Relaxed structures from a DFT study of interstitial Cu at the (10-12) twin boundary in WC-type TaN

They can include metastable forms and reference structures, such as a clean host or a free molecule. Learned potentials proposed many of the starting structures, and made any amorphous part.

A periodic cell (64 N and 64 Ta atoms), relaxed in r2SCAN:
128
Lattice="11.746 0 0 -5.873 10.1724 0 0 0 11.539" pbc="T T T"
Ta 0 0 0.001
Ta 2.936 0 0
Ta 5.873 0 0
Ta 8.809 0 0.001
Ta -1.468 2.543 0
Ta 1.468 2.543 0
Ta 4.404 2.543 0.001
Ta 7.341 2.543 0.001
Ta -2.937 5.086 0.001
Ta 0 5.086 0
Ta 2.936 5.086 0
Ta 5.873 5.086 0.001
Ta -4.405 7.629 0.001
Ta -1.468 7.629 0
Ta 1.468 7.629 0
Ta 4.404 7.629 0.001
N 1.468 0.848 1.443
N 4.404 0.848 1.443
N 7.341 0.848 1.443
N 10.277 0.848 1.443
N 0 3.391 1.443
N 2.936 3.391 1.443
N 5.873 3.391 1.443
N 8.809 3.391 1.443
N -1.468 5.934 1.443
N 1.468 5.934 1.443
N 4.404 5.934 1.443
N 7.341 5.934 1.443
N -2.937 8.477 1.443
N 0 8.477 1.443
N 2.936 8.477 1.443
N 5.873 8.477 1.443
Ta 0 0 2.885
Ta 2.936 0 2.885
Ta 5.873 0 2.885
Ta 8.809 0 2.885
Ta -1.469 2.543 2.885
Ta 1.468 2.543 2.885
Ta 4.404 2.543 2.885
Ta 7.341 2.543 2.885
Ta -2.937 5.086 2.885
Ta 0 5.086 2.885
Ta 2.936 5.086 2.885
Ta 5.873 5.086 2.885
Ta -4.405 7.629 2.885
Ta -1.469 7.629 2.885
Ta 1.468 7.629 2.885
Ta 4.404 7.629 2.885
N 1.468 0.848 4.328
N 4.405 0.848 4.328
N 7.341 0.848 4.328
N 10.277 0.848 4.328
N 0 3.391 4.328
N 2.936 3.391 4.328
N 5.873 3.391 4.328
N 8.809 3.391 4.328
N -1.469 5.934 4.328
N 1.468 5.934 4.328
N 4.404 5.934 4.328
N 7.341 5.934 4.328
N -2.937 8.477 4.328
N 0 8.477 4.328
N 2.936 8.477 4.328
N 5.873 8.477 4.328
Ta 0 0 5.77
Ta 2.936 0 5.77
Ta 5.873 0 5.77
Ta 8.809 0 5.77
Ta -1.469 2.543 5.77
Ta 1.468 2.543 5.77
Ta 4.404 2.543 5.77
Ta 7.341 2.543 5.77
Ta -2.937 5.086 5.77
Ta 0 5.086 5.77
Ta 2.936 5.086 5.77
Ta 5.873 5.086 5.77
Ta -4.405 7.629 5.77
Ta -1.469 7.629 5.77
Ta 1.468 7.629 5.77
Ta 4.404 7.629 5.77
N 1.468 0.848 7.212
N 4.404 0.848 7.212
N 7.341 0.848 7.212
N 10.277 0.848 7.212
N 0 3.391 7.212
N 2.936 3.391 7.212
N 5.873 3.391 7.212
N 8.809 3.391 7.212
N -1.468 5.934 7.212
N 1.468 5.934 7.212
N 4.404 5.934 7.212
N 7.341 5.934 7.212
N -2.937 8.477 7.212
N 0 8.477 7.212
N 2.936 8.477 7.212
N 5.873 8.477 7.212
Ta 0 0 8.655
Ta 2.936 0 8.655
Ta 5.873 0 8.655
Ta 8.809 0 8.655
Ta -1.468 2.543 8.655
Ta 1.468 2.543 8.655
Ta 4.404 2.543 8.655
Ta 7.341 2.543 8.655
Ta -2.937 5.086 8.655
Ta 0 5.086 8.655
Ta 2.936 5.086 8.655
Ta 5.873 5.086 8.655
Ta -4.405 7.629 8.655
Ta -1.469 7.629 8.655
Ta 1.468 7.629 8.655
Ta 4.404 7.629 8.655
N 1.468 0.848 10.097
N 4.404 0.848 10.097
N 7.341 0.848 10.097
N 10.277 0.848 10.097
N 0 3.391 10.097
N 2.936 3.391 10.097
N 5.873 3.391 10.097
N 8.809 3.391 10.097
N -1.468 5.934 10.097
N 1.468 5.934 10.097
N 4.404 5.934 10.097
N 7.341 5.934 10.097
N -2.937 8.477 10.097
N 0 8.477 10.097
N 2.936 8.477 10.097
N 5.873 8.477 10.097

A periodic cell (1 Cu, 64 N and 64 Ta atoms), relaxed in r2SCAN:
129
Lattice="11.746 0 0 -5.873 10.1724 0 0 0 11.539" pbc="T T T"
N 1.611 0.765 1.436
N 4.415 0.843 1.436
N 7.332 0.843 1.436
N 10.136 0.765 1.436
Cu 0.001 1.695 1.436
N 2.956 3.401 1.436
N 5.873 3.392 1.436
N 8.791 3.401 1.436
N 0 3.554 1.436
N -1.469 5.945 1.436
N 1.47 5.945 1.435
N 4.407 5.932 1.436
N 7.34 5.932 1.436
N -2.927 8.47 1.436
N 0 8.476 1.436
N 2.928 8.47 1.436
N 5.873 8.455 1.436
Ta 4.423 2.545 2.882
Ta 7.324 2.545 2.882
Ta 1.567 2.599 2.945
Ta 10.18 2.599 2.945
Ta 0 5.108 2.892
Ta 2.948 5.1 2.882
Ta 5.873 5.086 2.88
Ta 8.799 5.1 2.882
Ta -1.465 7.63 2.88
Ta 1.466 7.63 2.88
Ta 4.398 7.612 2.882
Ta 7.349 7.612 2.882
Ta 5.874 10.059 2.945
Ta -2.917 10.161 2.892
Ta 0 10.169 2.88
Ta 2.918 10.161 2.892
N 1.48 0.841 4.331
N 4.41 0.846 4.327
N 7.337 0.846 4.327
N 10.267 0.841 4.33
N 0 3.404 4.331
N 5.873 3.392 4.326
N 8.778 3.409 4.35
N -1.469 5.939 4.327
N 1.47 5.939 4.327
N 4.406 5.933 4.326
N 7.341 5.933 4.326
N 5.873 8.439 4.35
N -2.932 8.473 4.327
N 0 8.476 4.324
N 2.933 8.473 4.327
N 2.969 3.409 4.35
Ta -1.47 2.544 5.774
Ta 1.47 2.544 5.774
Ta 4.41 2.542 5.769
Ta 7.337 2.542 5.769
Ta -2.938 5.091 5.769
Ta 0 5.089 5.769
Ta 2.939 5.091 5.769
Ta 5.873 5.086 5.765
Ta -4.401 7.625 5.769
Ta -1.466 7.63 5.765
Ta 1.467 7.63 5.765
Ta 4.402 7.625 5.769
Ta -5.873 10.17 5.774
Ta -2.933 10.17 5.769
Ta 0 10.17 5.765
Ta 2.934 10.171 5.769
N 1.471 0.846 7.205
N 4.407 0.846 7.205
N 7.34 0.846 7.205
N 10.276 0.846 7.205
N 0 3.392 7.205
N 2.94 3.392 7.205
N 5.873 3.392 7.205
N 8.807 3.392 7.205
N -1.468 5.936 7.205
N 1.469 5.936 7.205
N 4.407 5.933 7.205
N 7.341 5.933 7.205
N -2.934 8.475 7.205
N 0 8.476 7.205
N 2.935 8.475 7.205
N 5.873 8.473 7.205
Ta -1.47 2.544 8.636
Ta 1.471 2.544 8.636
Ta 4.41 2.542 8.641
Ta 7.337 2.542 8.641
Ta -2.938 5.091 8.641
Ta 0.001 5.089 8.641
Ta 2.939 5.091 8.641
Ta 5.873 5.086 8.645
Ta -4.401 7.625 8.641
Ta -1.466 7.63 8.646
Ta 1.467 7.63 8.646
Ta 4.402 7.625 8.641
Ta -5.873 10.17 8.636
Ta -2.933 10.171 8.641
Ta 0 10.17 8.646
Ta 2.934 10.17 8.641
N 1.48 0.841 10.08
N 4.41 0.846 10.083
N 7.337 0.846 10.083
N 10.267 0.841 10.079
N 0.001 3.404 10.08
N 2.969 3.409 10.06
N 5.874 3.392 10.084
N 8.778 3.409 10.06
N -1.469 5.939 10.083
N 1.47 5.939 10.083
N 4.406 5.933 10.084
N 7.341 5.933 10.084
N 5.873 8.439 10.06
N -2.932 8.473 10.083
N 0 8.476 10.087
N 2.933 8.473 10.083
Ta 4.423 2.545 11.528
Ta 7.324 2.545 11.528
Ta 1.567 2.599 11.465
Ta 10.18 2.599 11.465
Ta 0 5.108 11.518
Ta 2.948 5.1 11.528
Ta 5.873 5.086 11.53
Ta 8.799 5.1 11.528
Ta -1.465 7.63 11.531
Ta 1.466 7.63 11.531
Ta 4.398 7.612 11.528
Ta 7.349 7.612 11.528
Ta 5.874 10.059 11.465
Ta -2.917 10.161 11.518
Ta 0 10.169 11.531
Ta 2.918 10.161 11.518

A periodic cell (1 Cu, 88 N and 88 Ta atoms), relaxed in r2SCAN with the first 24 atoms held:
177
Lattice="5.873 5.8473 0 -5.873 5.8473 0 0 0 28.5803" pbc="T T T"
N 0 0.458 0.198
Ta -4.405 4.554 0.207
Ta -1.468 4.554 0.207
Ta 1.468 4.554 0.207
Ta 4.405 4.554 0.207
N -2.937 6.305 0.198
N 0 6.305 0.198
N 2.937 6.305 0.198
N -2.936 3.952 1.612
N 0 3.952 1.612
N 2.936 3.952 1.612
N 0 9.799 1.612
Ta 0 1.854 1.79
Ta -2.937 7.701 1.79
Ta 0 7.701 1.79
Ta 2.937 7.701 1.79
N -4.405 5.144 26.833
N -1.468 5.144 26.833
N 1.468 5.143 26.833
N 4.405 5.144 26.833
Ta -4.405 7.285 27.566
Ta -1.468 7.285 27.566
Ta 1.468 7.285 27.566
Ta 4.405 7.285 27.566
N -4.405 6.33 2.811
N -1.468 6.33 2.811
N 1.468 6.33 2.811
N 4.405 6.33 2.811
Ta -1.468 4.129 3.139
Ta 1.468 4.13 3.139
Ta -1.468 9.977 3.139
Ta 1.468 9.977 3.139
N -0.001 2.683 3.991
N -2.937 8.531 3.991
N 0 8.531 3.991
N 2.936 8.531 3.991
Ta 0 0.517 4.369
Ta -2.937 6.365 4.368
Ta 0 6.365 4.369
Ta 2.936 6.365 4.369
N -4.406 4.906 5.224
N -1.469 4.906 5.224
N 1.467 4.907 5.224
N 4.404 4.906 5.224
Ta -1.469 2.724 5.641
Ta 1.468 2.725 5.64
Ta -1.468 8.572 5.64
Ta 1.468 8.572 5.641
N -0.001 1.27 6.475
N -2.937 7.118 6.474
N 0 7.118 6.475
N 2.936 7.117 6.476
Ta -2.937 4.936 6.885
Ta -0.001 4.936 6.886
Ta 2.936 4.936 6.887
Ta -0.001 10.784 6.886
N -1.469 3.485 7.73
N 1.466 3.486 7.73
N -1.468 9.333 7.73
N 1.467 9.332 7.73
Ta 1.468 7.146 8.14
Ta 4.404 7.146 8.14
Ta -4.407 7.15 8.135
Ta -1.468 7.15 8.135
N -2.937 5.699 8.969
N 0.001 5.696 8.973
N 2.936 5.693 8.976
N -0.003 11.543 8.972
Ta -2.938 3.508 9.398
Ta -0.002 3.505 9.399
Ta 2.936 3.507 9.397
Ta 0 9.353 9.399
N -1.472 2.06 10.23
N 1.46 2.065 10.23
N -1.461 7.912 10.23
N 1.47 7.908 10.23
Ta -4.407 5.724 10.617
Ta -1.468 5.723 10.618
Ta 1.468 5.712 10.638
Ta 4.403 5.712 10.637
N -2.938 4.302 11.474
N 0.001 4.278 11.488
N 2.936 4.262 11.494
N -0.003 10.126 11.486
Ta -0.015 2.101 11.942
Ta -2.938 7.94 11.919
Ta 0.012 7.948 11.943
Ta 2.935 7.916 11.907
N -4.409 6.53 12.516
N -1.466 6.53 12.517
N 1.46 6.487 12.554
N 4.411 6.487 12.553
Ta 1.476 4.313 13.214
Ta -4.433 4.457 13.188
Ta -1.445 4.454 13.19
Ta -1.477 10.161 13.214
Cu 2.926 8.657 14.249
N -0.053 5.28 14.49
N 2.937 5.257 14.502
N -2.937 5.472 14.513
Ta -4.385 7.132 14.49
Ta -1.49 7.133 14.49
N 0.051 11.13 14.49
Ta 1.409 6.784 14.613
Ta 4.461 6.791 14.61
N -0.002 1.853 15.914
N -2.937 7.727 15.924
N 0 7.7 15.914
N 2.936 7.696 15.931
Ta 2.936 3.948 16.116
Ta -0.004 3.959 16.119
Ta 0.002 9.807 16.118
Ta -2.937 4.088 16.224
N 1.462 5.379 17.081
N 4.41 5.378 17.082
N -4.416 5.379 17.157
N -1.458 5.379 17.157
Ta -1.465 1.73 17.471
Ta 1.465 1.707 17.46
Ta -1.467 7.554 17.46
Ta 1.463 7.578 17.471
N -2.937 3.172 18.327
N 0.002 3.161 18.31
N 2.936 3.162 18.308
N -0.002 9.008 18.31
Ta -2.937 5.343 18.73
Ta 0.003 5.331 18.697
Ta 2.936 5.333 18.679
Ta -0.005 11.179 18.697
N 1.471 6.784 19.549
N 4.402 6.784 19.549
N -4.41 6.788 19.559
N -1.463 6.788 19.559
Ta -1.467 3.119 19.971
Ta 1.47 3.12 19.962
Ta -1.471 8.967 19.962
Ta 1.466 8.967 19.971
N -2.937 4.569 20.812
N 0.002 4.569 20.802
N 2.936 4.569 20.795
N -0.003 10.416 20.802
Ta -0.002 0.902 21.215
Ta 0.001 6.749 21.215
Ta 2.936 6.748 21.211
Ta -2.937 6.753 21.221
N -1.469 2.349 22.059
N 1.468 2.351 22.058
N -1.468 8.198 22.058
N 1.468 8.196 22.059
Ta -4.406 4.532 22.468
Ta -1.468 4.532 22.468
Ta 1.468 4.531 22.465
Ta 4.404 4.531 22.465
N -0.001 0.133 23.303
N -2.937 5.981 23.306
N 0 5.98 23.303
N 2.936 5.98 23.302
Ta 0 2.32 23.727
Ta -2.937 8.168 23.728
Ta 0 8.167 23.727
Ta 2.936 8.166 23.727
N -1.469 3.757 24.555
N 1.468 3.758 24.554
N -1.468 9.605 24.554
N 1.468 9.604 24.555
Ta -4.405 5.952 24.96
Ta -1.468 5.952 24.96
Ta 1.468 5.952 24.959
Ta 4.404 5.952 24.959
N 0 1.54 25.837
N -2.937 7.387 25.837
N 0 7.387 25.837
N 2.936 7.387 25.836
Ta -2.937 3.709 26.254
Ta 0 3.709 26.254
Ta 2.936 3.709 26.254
Ta 0 9.557 26.254

A periodic cell (1 Cu, 88 N and 88 Ta atoms), relaxed in r2SCAN with the first 24 atoms held:
177
Lattice="5.873 5.8473 0 -5.873 5.8473 0 0 0 28.5803" pbc="T T T"
N 0 0.458 0.198
Ta -4.405 4.554 0.207
Ta -1.468 4.554 0.207
Ta 1.468 4.554 0.207
Ta 4.405 4.554 0.207
N -2.937 6.305 0.198
N 0 6.305 0.198
N 2.937 6.305 0.198
N -2.936 3.952 1.612
N 0 3.952 1.612
N 2.936 3.952 1.612
N 0 9.799 1.612
Ta 0 1.854 1.79
Ta -2.937 7.701 1.79
Ta 0 7.701 1.79
Ta 2.937 7.701 1.79
N -4.405 5.144 26.833
N -1.468 5.144 26.833
N 1.468 5.143 26.833
N 4.405 5.144 26.833
Ta -4.405 7.285 27.566
Ta -1.468 7.285 27.566
Ta 1.468 7.285 27.566
Ta 4.405 7.285 27.566
N -4.405 6.339 2.816
N -1.468 6.339 2.817
N 1.468 6.339 2.817
N 4.404 6.339 2.817
Ta -1.468 4.14 3.142
Ta 1.468 4.14 3.142
Ta -1.468 9.987 3.142
Ta 1.468 9.987 3.142
N 0 2.699 3.999
N -2.937 8.547 3.999
N 0 8.546 3.999
N 2.936 8.546 3.999
Ta 0 0.534 4.375
Ta -2.937 6.381 4.375
Ta 0 6.381 4.376
Ta 2.937 6.381 4.376
N -4.405 4.926 5.231
N -1.468 4.926 5.232
N 1.468 4.927 5.233
N 4.404 4.926 5.231
Ta -1.468 2.747 5.648
Ta 1.468 2.748 5.647
Ta -1.469 8.594 5.648
Ta 1.468 8.593 5.648
N 0 1.296 6.483
N -2.937 7.143 6.483
N 0 7.142 6.486
N 2.936 7.142 6.486
Ta -2.937 4.964 6.893
Ta 0 4.963 6.898
Ta 2.935 4.963 6.898
Ta -0.001 10.811 6.893
N -1.466 3.515 7.74
N 1.468 3.518 7.743
N -1.471 9.363 7.74
N 1.468 9.361 7.735
Ta -4.405 7.184 8.146
Ta -1.469 7.179 8.149
Ta 4.405 7.179 8.148
Ta 1.468 7.176 8.153
N -2.936 5.731 8.981
N 0.004 5.73 8.995
N 2.932 5.73 8.995
N -0.002 11.579 8.981
Ta -2.937 3.544 9.4
Ta 0.002 3.548 9.415
Ta 2.933 3.548 9.415
Ta -0.001 9.392 9.4
N -1.466 2.104 10.231
N 1.468 2.113 10.235
N -1.472 7.951 10.231
N 1.468 7.952 10.23
Ta -1.472 5.747 10.645
Ta 4.407 5.748 10.645
Ta -4.405 5.763 10.627
Ta 1.467 5.771 10.682
N -2.939 4.325 11.501
N -0.006 4.321 11.544
N 2.942 4.321 11.544
N 0.001 10.172 11.501
Ta 0.003 2.15 11.941
Ta -2.941 7.997 11.941
Ta -0.026 7.974 11.898
Ta 2.961 7.973 11.898
N -4.406 6.59 12.521
N -1.48 6.559 12.521
N 4.415 6.559 12.521
N 1.467 6.63 12.616
Ta -4.406 4.524 13.234
Ta -1.537 4.334 13.271
Ta 1.467 4.431 13.26
Ta -1.402 10.181 13.271
Ta 1.469 7.918 14.366
N -0.135 5.246 14.46
N 3.07 5.247 14.46
N -2.935 5.429 14.499
Ta -1.474 7.12 14.471
Ta 4.409 7.119 14.471
Ta -4.405 7.174 14.498
N -0.003 11.276 14.499
Cu 1.467 5.776 15.406
N -0.018 1.839 15.919
N -2.92 7.687 15.919
N -0.024 7.77 15.871
N 2.96 7.77 15.872
Ta -0.059 3.889 16.116
Ta 2.995 3.89 16.117
Ta -2.935 4.045 16.096
Ta -0.003 9.892 16.096
N -1.459 5.335 17.134
N 4.395 5.336 17.134
N -4.405 5.351 17.139
N 1.468 5.314 17.211
Ta -1.49 1.687 17.443
Ta -1.448 7.534 17.443
Ta 1.468 7.562 17.43
Ta 1.468 1.684 17.453
N -2.948 3.136 18.306
N -0.014 3.125 18.308
N 2.95 3.125 18.308
N 0.01 8.984 18.306
Ta -2.935 5.304 18.696
Ta -0.008 5.297 18.708
Ta 2.943 5.297 18.708
Ta -0.003 11.151 18.696
N -4.405 6.758 19.545
N -1.464 6.756 19.547
N 1.468 6.761 19.547
N 4.4 6.756 19.547
Ta -1.474 3.087 19.961
Ta 1.468 3.086 19.962
Ta -1.464 8.935 19.961
Ta 1.468 8.937 19.96
N -2.937 4.544 20.798
N -0.001 4.541 20.8
N 2.937 4.541 20.8
N 0 10.391 20.798
Ta -0.001 0.879 21.211
Ta -2.936 6.726 21.211
Ta 0.001 6.726 21.212
Ta 2.935 6.726 21.212
N -1.469 2.329 22.055
N 1.468 2.328 22.055
N -1.468 8.176 22.055
N 1.468 8.177 22.055
Ta -4.405 4.513 22.462
Ta -1.469 4.512 22.463
Ta 1.468 4.511 22.463
Ta 4.404 4.512 22.463
N 0 0.117 23.3
N -2.937 5.964 23.3
N 0 5.963 23.301
N 2.936 5.963 23.301
Ta 0 2.305 23.725
Ta -2.936 8.152 23.725
Ta 0 8.153 23.725
Ta 2.936 8.153 23.725
N -1.469 3.746 24.553
N 1.468 3.746 24.553
N -1.469 9.593 24.553
N 1.468 9.593 24.553
Ta -4.405 5.942 24.957
Ta -1.468 5.942 24.958
Ta 1.468 5.942 24.958
Ta 4.405 5.942 24.958
N 0 1.533 25.835
N -2.937 7.38 25.835
N 0 7.38 25.835
N 2.936 7.38 25.835
Ta -2.937 3.705 26.253
Ta 0 3.704 26.252
Ta 2.937 3.704 26.253
Ta 0 9.552 26.252

A periodic cell (1 Cu, 88 N and 88 Ta atoms), relaxed in r2SCAN with the first 24 atoms held:
177
Lattice="5.873 5.8473 0 -5.873 5.8473 0 0 0 28.5803" pbc="T T T"
N 0 0.458 0.198
Ta -4.405 4.554 0.207
Ta -1.468 4.554 0.207
Ta 1.468 4.554 0.207
Ta 4.405 4.554 0.207
N -2.937 6.305 0.198
N 0 6.305 0.198
N 2.937 6.305 0.198
N -2.936 3.952 1.612
N 0 3.952 1.612
N 2.936 3.952 1.612
N 0 9.799 1.612
Ta 0 1.854 1.79
Ta -2.937 7.701 1.79
Ta 0 7.701 1.79
Ta 2.937 7.701 1.79
N -4.405 5.144 26.833
N -1.468 5.144 26.833
N 1.468 5.143 26.833
N 4.405 5.144 26.833
Ta -4.405 7.285 27.566
Ta -1.468 7.285 27.566
Ta 1.468 7.285 27.566
Ta 4.405 7.285 27.566
N -4.405 6.335 2.815
N -1.469 6.335 2.814
N 1.468 6.335 2.814
N 4.405 6.335 2.815
Ta -1.468 4.135 3.141
Ta 1.468 4.135 3.141
Ta -1.468 9.983 3.141
Ta 1.468 9.983 3.141
N 0 2.693 3.997
N -2.937 8.54 3.996
N 0 8.54 3.996
N 2.936 8.54 3.996
Ta 0 0.527 4.374
Ta -2.937 6.375 4.373
Ta 0 6.375 4.372
Ta 2.937 6.375 4.373
N -4.406 4.919 5.23
N -1.469 4.918 5.229
N 1.468 4.919 5.229
N 4.405 4.919 5.23
Ta -1.469 2.737 5.645
Ta 1.468 2.737 5.645
Ta -1.468 8.586 5.645
Ta 1.468 8.586 5.645
N 0 1.284 6.484
N -2.938 7.133 6.482
N 0 7.134 6.48
N 2.937 7.133 6.482
Ta -2.938 4.953 6.892
Ta -0.001 4.954 6.889
Ta 2.937 4.953 6.892
Ta -0.001 10.799 6.896
N -1.471 3.502 7.733
N 1.47 3.502 7.733
N -1.466 9.352 7.739
N 1.465 9.352 7.739
Ta -4.405 7.163 8.148
Ta -1.468 7.169 8.143
Ta 1.467 7.169 8.143
Ta 4.404 7.163 8.149
N -2.942 5.717 8.984
N 0 5.718 8.976
N 2.941 5.717 8.984
N 0 11.563 8.997
Ta -2.938 3.534 9.402
Ta -0.001 3.53 9.392
Ta 2.937 3.534 9.402
Ta -0.001 9.38 9.416
N -1.472 2.086 10.231
N 1.471 2.086 10.231
N -1.463 7.941 10.227
N 1.462 7.941 10.228
Ta -1.469 5.74 10.629
Ta 1.468 5.74 10.629
Ta -4.407 5.74 10.668
Ta 4.406 5.74 10.668
N -2.925 4.306 11.508
N -0.001 4.296 11.488
N 2.924 4.306 11.508
N -0.001 10.145 11.546
Ta -0.001 2.127 11.886
Ta -2.912 7.967 11.902
Ta -0.001 7.979 11.95
Ta 2.911 7.968 11.902
N -1.462 6.546 12.513
N 1.461 6.547 12.513
N -4.41 6.571 12.574
N 4.408 6.571 12.574
Ta -1.433 4.396 13.229
Ta 1.432 4.397 13.228
Ta -4.331 4.368 13.294
Ta 4.328 4.367 13.293
Ta -1.56 1.677 14.366
Ta 1.56 1.68 14.365
N -0.002 10.816 14.404
N -2.915 5.359 14.475
N -0.001 5.39 14.486
N 2.914 5.361 14.476
Ta -1.477 7.081 14.495
Ta 1.476 7.082 14.495
Cu 0.003 0.275 15.819
N -0.002 2.096 15.87
N 0 7.583 15.93
N -2.926 7.748 15.913
N 2.926 7.748 15.913
Ta -2.94 3.996 16.09
Ta 2.939 3.996 16.091
Ta 0 4.099 16.106
Ta -0.001 9.595 16.126
N -4.411 5.309 17.105
N 4.411 5.309 17.105
N -1.478 5.354 17.143
N 1.477 5.354 17.143
Ta -1.474 1.752 17.45
Ta 1.473 1.752 17.45
Ta -1.491 7.528 17.462
Ta 1.489 7.528 17.462
N -2.934 3.147 18.317
N 2.933 3.147 18.317
N 0 3.162 18.336
N 0 8.963 18.309
Ta -2.949 5.312 18.692
Ta -0.001 5.315 18.711
Ta 2.948 5.312 18.692
Ta -0.001 11.149 18.689
N -4.408 6.769 19.54
N 4.408 6.769 19.539
N -1.474 6.764 19.553
N 1.474 6.764 19.553
Ta -1.469 3.103 19.968
Ta 1.468 3.103 19.968
Ta -1.471 8.944 19.963
Ta 1.47 8.944 19.963
N -2.939 4.554 20.797
N 0 4.555 20.805
N 2.939 4.554 20.798
N 0 10.399 20.791
Ta 0 0.886 21.207
Ta -2.939 6.734 21.212
Ta 0 6.735 21.216
Ta 2.939 6.734 21.212
N -1.468 2.336 22.055
N 1.468 2.336 22.055
N -1.469 8.183 22.056
N 1.468 8.183 22.056
Ta -4.406 4.519 22.462
Ta -1.47 4.52 22.466
Ta 1.469 4.52 22.466
Ta 4.405 4.519 22.462
N 0 0.123 23.299
N -2.938 5.97 23.3
N 0 5.97 23.302
N 2.937 5.97 23.3
Ta 0 2.31 23.725
Ta -2.937 8.158 23.726
Ta 0 8.158 23.726
Ta 2.937 8.158 23.726
N -1.469 3.75 24.553
N 1.468 3.75 24.553
N -1.468 9.598 24.553
N 1.468 9.598 24.553
Ta -4.405 5.946 24.958
Ta -1.469 5.946 24.959
Ta 1.468 5.946 24.959
Ta 4.405 5.946 24.958
N 0 1.535 25.835
N -2.937 7.383 25.835
N 0 7.383 25.836
N 2.937 7.383 25.835
Ta -2.937 3.706 26.253
Ta 0 3.706 26.253
Ta 2.937 3.706 26.253
Ta 0 9.554 26.253

A periodic cell (1 Cu, 88 N and 88 Ta atoms), relaxed in r2SCAN with the first 24 atoms held:
177
Lattice="5.873 5.8473 0 -5.873 5.8473 0 0 0 28.5803" pbc="T T T"
N 0 0.458 0.198
Ta -4.405 4.554 0.207
Ta -1.468 4.554 0.207
Ta 1.468 4.554 0.207
Ta 4.405 4.554 0.207
N -2.937 6.305 0.198
N 0 6.305 0.198
N 2.937 6.305 0.198
N -2.936 3.952 1.612
N 0 3.952 1.612
N 2.936 3.952 1.612
N 0 9.799 1.612
Ta 0 1.854 1.79
Ta -2.937 7.701 1.79
Ta 0 7.701 1.79
Ta 2.937 7.701 1.79
N -4.405 5.144 26.833
N -1.468 5.144 26.833
N 1.468 5.143 26.833
N 4.405 5.144 26.833
Ta -4.405 7.285 27.566
Ta -1.468 7.285 27.566
Ta 1.468 7.285 27.566
Ta 4.405 7.285 27.566
N -4.405 6.33 2.811
N -1.469 6.33 2.811
N 1.468 6.33 2.811
N 4.405 6.33 2.811
Ta -1.468 4.13 3.139
Ta 1.468 4.13 3.139
Ta -1.468 9.977 3.139
Ta 1.468 9.977 3.139
N 0 2.684 3.991
N -2.937 8.531 3.991
N 0 8.531 3.991
N 2.936 8.531 3.991
Ta 0 0.518 4.369
Ta -2.937 6.365 4.369
Ta 0 6.365 4.368
Ta 2.937 6.365 4.369
N -4.405 4.907 5.224
N -1.469 4.907 5.224
N 1.468 4.907 5.224
N 4.404 4.907 5.224
Ta -1.468 2.725 5.641
Ta 1.468 2.725 5.641
Ta -1.468 8.573 5.639
Ta 1.468 8.573 5.64
N 0 1.27 6.476
N -2.938 7.118 6.475
N 0 7.119 6.474
N 2.937 7.118 6.475
Ta -2.937 4.937 6.886
Ta 0 4.937 6.885
Ta 2.936 4.937 6.886
Ta 0 10.784 6.887
N -1.469 3.485 7.73
N 1.468 3.485 7.73
N -1.47 9.334 7.73
N 1.469 9.334 7.73
Ta -4.406 7.147 8.14
Ta 4.405 7.147 8.14
Ta -1.47 7.151 8.135
Ta 1.469 7.151 8.135
N -2.939 5.697 8.973
N 0 5.7 8.969
N 2.938 5.697 8.973
N 0 11.541 8.975
Ta -2.936 3.506 9.399
Ta 0 3.509 9.398
Ta 2.935 3.506 9.399
Ta 0 9.355 9.397
N -1.466 2.061 10.23
N 1.465 2.061 10.23
N -1.476 7.913 10.23
N 1.476 7.913 10.23
Ta -4.406 5.712 10.637
Ta -1.47 5.724 10.617
Ta 1.469 5.724 10.617
Ta 4.405 5.713 10.637
N -2.939 4.279 11.487
N 0 4.302 11.474
N 2.938 4.279 11.487
N 0 10.11 11.494
Ta -0.001 2.07 11.907
Ta -2.95 7.949 11.942
Ta -0.001 7.941 11.919
Ta 2.949 7.949 11.943
N -1.472 6.531 12.516
N 1.471 6.531 12.517
N -4.398 6.488 12.554
N 4.397 6.488 12.554
Ta -1.494 4.456 13.189
Ta 1.493 4.456 13.189
Ta -1.461 10.162 13.214
Ta 1.46 10.162 13.214
Cu 0 2.81 14.248
N -2.885 5.282 14.49
N 2.884 5.282 14.49
N -0.001 5.474 14.514
Ta -1.449 7.135 14.489
Ta 1.446 7.135 14.49
N 0 11.105 14.502
Ta -4.347 6.788 14.611
Ta 4.346 6.789 14.611
N -0.001 1.85 15.931
N -2.939 7.701 15.914
N -0.001 7.728 15.924
N 2.936 7.701 15.914
Ta -2.935 3.96 16.119
Ta 2.933 3.96 16.119
Ta -0.001 9.796 16.116
Ta -0.001 4.089 16.223
N -4.399 5.38 17.082
N 4.398 5.379 17.082
N -1.48 5.38 17.157
N 1.478 5.38 17.157
Ta -1.474 1.731 17.471
Ta 1.471 1.731 17.471
Ta -1.471 7.555 17.46
Ta 1.469 7.555 17.46
N -2.939 3.161 18.31
N -0.001 3.172 18.326
N 2.938 3.161 18.31
N -0.001 9.01 18.308
Ta -2.942 5.332 18.696
Ta -0.001 5.344 18.73
Ta 2.94 5.332 18.697
Ta -0.001 11.181 18.679
N -4.408 6.785 19.549
N 4.407 6.785 19.549
N -1.474 6.788 19.559
N 1.473 6.788 19.559
Ta -1.471 3.12 19.971
Ta 1.469 3.12 19.971
Ta -1.467 8.968 19.962
Ta 1.465 8.968 19.962
N -2.94 4.569 20.802
N -0.001 4.569 20.812
N 2.939 4.569 20.802
N -0.001 10.417 20.795
Ta -0.001 0.901 21.211
Ta -2.939 6.75 21.215
Ta 2.937 6.75 21.215
Ta -0.001 6.753 21.221
N -1.468 2.349 22.059
N 1.468 2.349 22.059
N -1.469 8.199 22.058
N 1.468 8.199 22.058
Ta -4.406 4.532 22.465
Ta -1.47 4.532 22.468
Ta 1.469 4.532 22.468
Ta 4.405 4.532 22.465
N 0 0.133 23.302
N -2.938 5.981 23.303
N 0 5.981 23.306
N 2.937 5.981 23.303
Ta 0 2.319 23.727
Ta -2.937 8.167 23.727
Ta 0 8.168 23.728
Ta 2.936 8.167 23.727
N -1.469 3.757 24.555
N 1.468 3.757 24.555
N -1.469 9.605 24.554
N 1.468 9.605 24.554
Ta -4.405 5.952 24.959
Ta -1.469 5.952 24.96
Ta 1.468 5.952 24.96
Ta 4.405 5.952 24.959
N 0 1.539 25.836
N -2.937 7.387 25.837
N 0 7.387 25.837
N 2.937 7.387 25.837
Ta -2.937 3.709 26.254
Ta 0 3.709 26.254
Ta 2.937 3.709 26.254
Ta 0 9.557 26.254
